Relaxed structures: AlAs/GaAs on GaAs0.4375P0.5625(001)

Each layer is strained to the substrate's lattice, and an alloy is one quasirandom cell.

Bulk AlAs, strained in its (001) plane (AlAs), relaxed in r2SCAN+rVV10:
{"group": "I-4m2", "cell": {"a": 3.91, "c": 5.795}, "sites": [["Al", "2a", 0, 0, 0], ["As", "2d", 0, 0.5, 0.75]]}

A superlattice of the two layers (6 Al, 12 As and 6 Ga atoms), relaxed in r2SCAN:
24
Lattice="3.9103 0 0 0 3.9103 0 0 0 34.6504" pbc="T T T"
Al 0 0 0.733
As 1.955 0 2.18
Al 1.955 1.955 3.627
As 0 1.955 5.075
Al 0 0 6.522
As 1.955 0 7.97
Al 1.955 1.955 9.417
As 0 1.955 10.865
Al 0 0 12.313
As 1.955 0 13.761
Al 1.955 1.955 15.208
As 0 1.955 16.651
Ga 0 0 18.096
As 1.955 0 19.536
Ga 1.955 1.955 20.975
As 0 1.955 22.416
Ga 0 0 23.856
As 1.955 0 25.296
Ga 1.955 1.955 26.737
As 0 1.955 28.177
Ga 0 0 29.617
As 1.955 0 31.056
Ga 1.955 1.955 32.496
As 0 1.955 33.941
